Relaxed structures from a DFT study of a single Cu adatom on Cu(100) with Mn in a quarter of its top layer

They can include metastable forms and reference structures, such as a clean host or a free molecule. Learned potentials proposed many of the starting structures, and made any amorphous part.

A clean slab (Cu76Mn4), relaxed in r2SCAN+rVV10 with the first 32 atoms held:
80
Lattice="10.0709 0 0 0 10.0709 0 0 0 22.6" pbc="T T F"
Cu -0.001 -0.001 2
Cu 2.517 -0.001 2
Cu 5.035 -0.001 2
Cu 7.553 -0.001 2
Cu -0.001 2.517 2
Cu 2.517 2.517 2
Cu 5.035 2.517 2
Cu 7.553 2.517 2
Cu -0.001 5.035 2
Cu 2.517 5.035 2
Cu 5.035 5.035 2
Cu 7.553 5.035 2
Cu -0.001 7.553 2
Cu 2.517 7.553 2
Cu 5.035 7.553 2
Cu 7.553 7.553 2
Cu 1.258 1.258 3.78
Cu 3.776 1.258 3.78
Cu 6.294 1.258 3.78
Cu 8.812 1.258 3.78
Cu 1.258 3.776 3.78
Cu 3.776 3.776 3.78
Cu 6.294 3.776 3.78
Cu 8.812 3.776 3.78
Cu 1.258 6.294 3.78
Cu 3.776 6.294 3.78
Cu 6.294 6.294 3.78
Cu 8.812 6.294 3.78
Cu 1.258 8.811 3.78
Cu 3.776 8.811 3.78
Cu 6.294 8.811 3.78
Cu 8.812 8.811 3.78
Cu -0.001 -0.001 5.566
Cu 2.517 -0.001 5.564
Cu 5.035 -0.001 5.566
Cu 7.553 -0.001 5.564
Cu -0.001 2.517 5.564
Cu 2.517 2.517 5.562
Cu 5.035 2.517 5.564
Cu 7.553 2.517 5.562
Cu -0.001 5.035 5.566
Cu 2.517 5.035 5.564
Cu 5.035 5.035 5.566
Cu 7.553 5.035 5.564
Cu -0.001 7.553 5.564
Cu 2.517 7.553 5.562
Cu 5.035 7.553 5.564
Cu 7.553 7.553 5.562
Cu 1.253 1.253 7.352
Cu 3.781 1.253 7.352
Cu 6.289 1.253 7.352
Cu 8.817 1.253 7.352
Cu 1.253 3.781 7.352
Cu 3.781 3.781 7.352
Cu 6.289 3.781 7.352
Cu 8.817 3.781 7.352
Cu 1.253 6.288 7.352
Cu 3.781 6.288 7.352
Cu 6.289 6.288 7.352
Cu 8.817 6.288 7.352
Cu 1.253 8.816 7.352
Cu 3.781 8.817 7.352
Cu 6.289 8.817 7.352
Cu 8.817 8.816 7.352
Cu 2.517 -0.001 9.057
Cu 7.553 -0.001 9.057
Cu -0.001 2.517 9.057
Cu 2.517 2.517 9.101
Cu 5.035 2.517 9.057
Cu 7.553 2.517 9.101
Cu 2.517 5.035 9.057
Cu 7.553 5.035 9.057
Cu -0.001 7.552 9.057
Cu 2.517 7.553 9.101
Cu 5.035 7.553 9.057
Cu 7.553 7.553 9.101
Mn -0.001 -0.001 9.349
Mn 5.035 -0.001 9.349
Mn -0.001 5.035 9.349
Mn 5.035 5.035 9.349

A clean slab (Cu76Mn4), relaxed in PBEsol with the first 32 atoms held:
80
Lattice="10.08 0 0 0 10.08 0 0 0 22.6203" pbc="T T F"
Cu -0.001 -0.001 2.002
Cu 2.519 -0.001 2.002
Cu 5.04 -0.001 2.002
Cu 7.559 -0.001 2.002
Cu -0.001 2.519 2.002
Cu 2.519 2.519 2.002
Cu 5.04 2.519 2.002
Cu 7.559 2.519 2.002
Cu -0.001 5.039 2.002
Cu 2.519 5.039 2.002
Cu 5.04 5.039 2.002
Cu 7.559 5.039 2.002
Cu -0.001 7.559 2.002
Cu 2.519 7.559 2.002
Cu 5.04 7.559 2.002
Cu 7.559 7.559 2.002
Cu 1.26 1.259 3.784
Cu 3.779 1.259 3.784
Cu 6.3 1.259 3.784
Cu 8.819 1.259 3.784
Cu 1.26 3.779 3.784
Cu 3.779 3.779 3.784
Cu 6.3 3.779 3.784
Cu 8.819 3.779 3.784
Cu 1.26 6.299 3.784
Cu 3.779 6.299 3.784
Cu 6.3 6.299 3.784
Cu 8.819 6.299 3.784
Cu 1.26 8.819 3.784
Cu 3.779 8.819 3.784
Cu 6.3 8.819 3.784
Cu 8.819 8.819 3.784
Cu -0.001 -0.001 5.569
Cu 2.519 -0.001 5.567
Cu 5.04 -0.001 5.569
Cu 7.559 -0.001 5.567
Cu -0.001 2.519 5.567
Cu 2.519 2.519 5.565
Cu 5.04 2.519 5.567
Cu 7.559 2.519 5.565
Cu -0.001 5.039 5.569
Cu 2.519 5.039 5.567
Cu 5.04 5.039 5.569
Cu 7.559 5.039 5.567
Cu -0.001 7.559 5.567
Cu 2.519 7.559 5.565
Cu 5.04 7.559 5.567
Cu 7.559 7.559 5.565
Cu 1.255 1.255 7.357
Cu 3.784 1.255 7.357
Cu 6.295 1.255 7.357
Cu 8.824 1.255 7.357
Cu 1.255 3.784 7.357
Cu 3.784 3.784 7.357
Cu 6.295 3.784 7.357
Cu 8.824 3.784 7.357
Cu 1.255 6.295 7.357
Cu 3.784 6.295 7.357
Cu 6.295 6.295 7.357
Cu 8.824 6.295 7.357
Cu 1.255 8.824 7.357
Cu 3.784 8.824 7.357
Cu 6.295 8.824 7.357
Cu 8.824 8.824 7.357
Cu 2.519 -0.001 9.067
Cu 7.559 -0.001 9.067
Cu -0.001 2.519 9.067
Cu 2.519 2.519 9.103
Cu 5.04 2.519 9.067
Cu 7.559 2.519 9.103
Cu 2.519 5.039 9.067
Cu 7.559 5.039 9.067
Cu -0.001 7.559 9.067
Cu 2.519 7.559 9.103
Cu 5.04 7.559 9.067
Cu 7.559 7.559 9.103
Mn -0.001 -0.001 9.27
Mn 5.04 -0.001 9.27
Mn -0.001 5.039 9.27
Mn 5.04 5.039 9.27

A clean slab (Cu76Mn4), relaxed in RPBE with the first 32 atoms held:
80
Lattice="10.3891 0 0 0 10.3891 0 0 0 23.3142" pbc="T T F"
Cu -0.001 -0.001 2.063
Cu 2.597 -0.001 2.063
Cu 5.194 -0.001 2.063
Cu 7.791 -0.001 2.063
Cu -0.001 2.597 2.063
Cu 2.597 2.597 2.063
Cu 5.194 2.597 2.063
Cu 7.791 2.597 2.063
Cu -0.001 5.194 2.063
Cu 2.597 5.194 2.063
Cu 5.194 5.194 2.063
Cu 7.791 5.194 2.063
Cu -0.001 7.791 2.063
Cu 2.597 7.791 2.063
Cu 5.194 7.791 2.063
Cu 7.791 7.791 2.063
Cu 1.298 1.298 3.9
Cu 3.895 1.298 3.9
Cu 6.493 1.298 3.9
Cu 9.09 1.298 3.9
Cu 1.298 3.895 3.9
Cu 3.895 3.895 3.9
Cu 6.493 3.895 3.9
Cu 9.09 3.895 3.9
Cu 1.298 6.493 3.9
Cu 3.895 6.493 3.9
Cu 6.493 6.493 3.9
Cu 9.09 6.493 3.9
Cu 1.298 9.09 3.9
Cu 3.895 9.09 3.9
Cu 6.493 9.09 3.9
Cu 9.09 9.09 3.9
Cu -0.001 -0.001 5.74
Cu 2.597 -0.001 5.735
Cu 5.194 -0.001 5.74
Cu 7.791 -0.001 5.735
Cu -0.001 2.597 5.735
Cu 2.597 2.597 5.733
Cu 5.194 2.597 5.735
Cu 7.791 2.597 5.733
Cu -0.001 5.194 5.74
Cu 2.597 5.194 5.735
Cu 5.194 5.194 5.74
Cu 7.791 5.194 5.735
Cu -0.001 7.791 5.735
Cu 2.597 7.791 5.733
Cu 5.194 7.791 5.735
Cu 7.791 7.791 5.733
Cu 1.294 1.294 7.579
Cu 3.9 1.294 7.579
Cu 6.489 1.294 7.579
Cu 9.094 1.294 7.579
Cu 1.294 3.899 7.579
Cu 3.9 3.899 7.579
Cu 6.489 3.899 7.579
Cu 9.094 3.899 7.579
Cu 1.294 6.488 7.579
Cu 3.9 6.488 7.579
Cu 6.489 6.488 7.579
Cu 9.094 6.488 7.579
Cu 1.294 9.094 7.579
Cu 3.9 9.094 7.579
Cu 6.489 9.094 7.579
Cu 9.094 9.094 7.579
Cu 2.597 -0.001 9.338
Cu 7.791 -0.001 9.338
Cu -0.001 2.597 9.338
Cu 5.194 2.597 9.338
Cu 2.597 5.194 9.338
Cu 7.791 5.194 9.338
Cu -0.001 7.791 9.338
Cu 5.194 7.791 9.338
Cu 2.597 2.597 9.376
Cu 7.791 2.597 9.376
Cu 2.597 7.791 9.376
Cu 7.791 7.791 9.376
Mn -0.001 -0.001 9.546
Mn 5.194 -0.001 9.546
Mn -0.001 5.194 9.546
Mn 5.194 5.194 9.546
